Relaxed structures: Fm-3m SrSe(100) on Fm-3m ZrO2(111)

3 cells of SrSe(100) on 5 of ZrO2(111), with [001] along [1-21]; the film is strained by −0.5% and −4.2% in the plane and +0.9% along its normal. The learned potential PET-MAD placed the film on the substrate, for up to three pairs of terminations. DFT then relaxed up to 6 Å on each side of the interface, with the rest of the substrate held and the rest of the film rigid, and the same atoms of each slab alone.

The interface (70 O, 18 Se, 18 Sr and 35 Zr atoms), relaxed in r2SCAN+rVV10:
141
Lattice="0 6.2226 0 -8.9815 -3.1113 0 0 0 51.2" pbc="T T F"
O -8.979 -1.037 6.808
O -5.386 -1.037 6.808
O -7.182 2.074 6.808
O -3.59 2.074 6.808
O -1.793 5.186 6.808
Zr -7.187 -0.008 7.602
Zr -3.594 -0.008 7.602
Zr -5.391 3.103 7.602
Zr -1.798 3.103 7.602
Zr -0.002 6.214 7.602
O -7.183 -2.076 8.342
O -8.979 1.035 8.342
O -5.387 1.035 8.342
O -1.794 1.035 8.342
O -3.591 4.146 8.342
O -7.184 -0.002 9.749
O -3.592 -0.002 9.749
O -5.388 3.109 9.749
O -1.796 3.109 9.749
O 0.001 6.22 9.749
Zr -7.19 -2.076 10.495
Zr -5.393 1.035 10.495
Zr -1.801 1.035 10.495
Zr -3.597 4.146 10.495
Zr -0.004 4.146 10.495
O -5.388 -1.039 11.224
O -7.184 2.072 11.224
O -3.592 2.072 11.224
O 0.001 2.073 11.224
O -1.796 5.184 11.224
O -7.185 -2.074 12.694
O -5.389 1.037 12.694
O -1.796 1.037 12.694
O -3.593 4.148 12.694
O 0 4.148 12.694
Zr -5.389 -1.037 13.427
Zr -7.185 2.074 13.427
Zr -3.593 2.074 13.427
Zr 0 2.074 13.427
Zr -1.796 5.186 13.427
O -7.185 0 14.16
O -3.593 0 14.16
O 0 0 14.16
O -5.389 3.111 14.16
O -1.796 3.111 14.16
O -5.389 -1.037 15.627
O -7.185 2.074 15.627
O -3.593 2.074 15.627
O 0 2.074 15.627
O -1.796 5.186 15.627
Zr -7.185 0 16.36
Zr -3.593 0 16.36
Zr 0 0 16.36
Zr -5.389 3.111 16.36
Zr -1.796 3.111 16.36
O -7.185 -2.074 17.094
O -5.389 1.037 17.094
O -1.796 1.037 17.094
O -3.593 4.148 17.094
O 0 4.148 17.094
O -7.185 0 18.561
O -3.593 0 18.561
O 0 0 18.561
O -5.389 3.111 18.561
O -1.796 3.111 18.561
Zr -7.185 -2.074 19.294
Zr -5.389 1.037 19.294
Zr -1.796 1.037 19.294
Zr -3.593 4.148 19.294
Zr 0 4.148 19.294
O -5.389 -1.037 20.027
O -7.185 2.074 20.027
O -3.593 2.074 20.027
O 0 2.074 20.027
O -1.796 5.186 20.027
O -1.796 0.962 21.427
O -7.169 -2.131 21.53
O -5.405 0.98 21.53
O -8.94 1.155 21.52
O -3.634 4.268 21.521
Zr -5.414 -1.066 22.194
Zr -7.163 2.047 22.195
Zr -3.506 2.074 22.259
Zr -0.089 2.075 22.258
Zr -1.797 5.182 22.266
O -1.797 3.1 22.664
O -7.279 -0.074 22.959
O -5.295 3.038 22.961
O -3.436 0.138 23.138
O -0.151 0.135 23.134
O -5.336 -1.008 24.265
O -7.237 2.101 24.267
O -3.383 2.276 24.584
O -0.208 2.271 24.578
O -1.794 4.91 24.581
Zr -7.193 0.042 25.02
Zr -5.379 3.155 25.022
Zr -3.643 0.007 25.237
Zr -8.933 3.116 25.234
Zr -1.792 3.138 25.611
O -7.162 -2.017 25.704
O -5.412 1.095 25.707
O -1.794 0.807 26.148
O -8.599 1.184 26.174
O -3.979 4.303 26.177
Se -1.796 3.616 28.418
Sr -7.775 0.746 28.636
Sr -4.797 3.859 28.637
Se -7.818 -2.421 28.742
Sr -1.795 0.577 28.688
Se -4.754 0.692 28.743
Sr -7.777 -2.452 31.814
Se -1.796 0.615 31.818
Se -7.803 0.661 31.799
Sr -4.796 0.659 31.814
Sr -1.796 3.724 31.815
Se -4.771 3.772 31.799
Se -7.784 -2.465 34.949
Sr -7.784 0.647 34.949
Se -4.79 0.647 34.949
Sr -1.796 0.647 34.949
Sr -4.79 3.758 34.949
Se -1.796 3.758 34.949
Sr -7.784 -2.465 38.102
Se -7.784 0.647 38.102
Sr -4.79 0.647 38.102
Se -1.796 0.647 38.102
Se -4.79 3.758 38.102
Sr -1.796 3.758 38.102
Se -7.781 -2.461 41.23
Se -4.787 0.65 41.23
Se -1.793 3.762 41.23
Sr -7.781 0.652 41.257
Sr -1.793 0.652 41.257
Sr -4.787 3.763 41.257
Sr -7.781 -2.459 44.316
Sr -4.787 0.652 44.316
Sr -1.793 3.763 44.316
Se -7.781 0.653 44.403
Se -1.793 0.653 44.403
Se -4.787 3.764 44.403

The strained slab of Fm-3m SrSe(100) alone (18 Se and 18 Sr atoms), relaxed in r2SCAN+rVV10:
36
Lattice="0 6.2226 0 -8.9815 -3.1113 0 0 0 28.8" pbc="T T F"
Se -7.785 -2.449 6.525
Se -4.791 0.663 6.524
Se -1.797 3.775 6.526
Sr -7.785 0.661 6.61
Sr -1.796 0.66 6.611
Sr -4.79 3.773 6.61
Sr -7.786 -2.451 9.668
Se -7.786 0.661 9.695
Sr -4.792 0.66 9.666
Se -1.799 0.661 9.695
Se -4.793 3.772 9.694
Sr -1.799 3.773 9.668
Se -7.787 -2.454 12.822
Sr -7.787 0.658 12.822
Se -4.794 0.658 12.822
Sr -1.8 0.658 12.822
Sr -4.794 3.769 12.822
Se -1.8 3.769 12.822
Sr -7.787 -2.454 15.975
Se -7.787 0.658 15.975
Sr -4.794 0.658 15.975
Se -1.8 0.658 15.975
Se -4.794 3.769 15.975
Sr -1.8 3.769 15.975
Se -7.785 -2.45 19.103
Sr -7.784 0.663 19.13
Se -4.791 0.662 19.103
Sr -1.797 0.663 19.13
Sr -4.791 3.774 19.13
Se -1.797 3.773 19.103
Sr -7.785 -2.448 22.189
Sr -4.791 0.663 22.189
Sr -1.797 3.774 22.189
Se -7.784 0.664 22.276
Se -1.797 0.664 22.276
Se -4.79 3.775 22.276
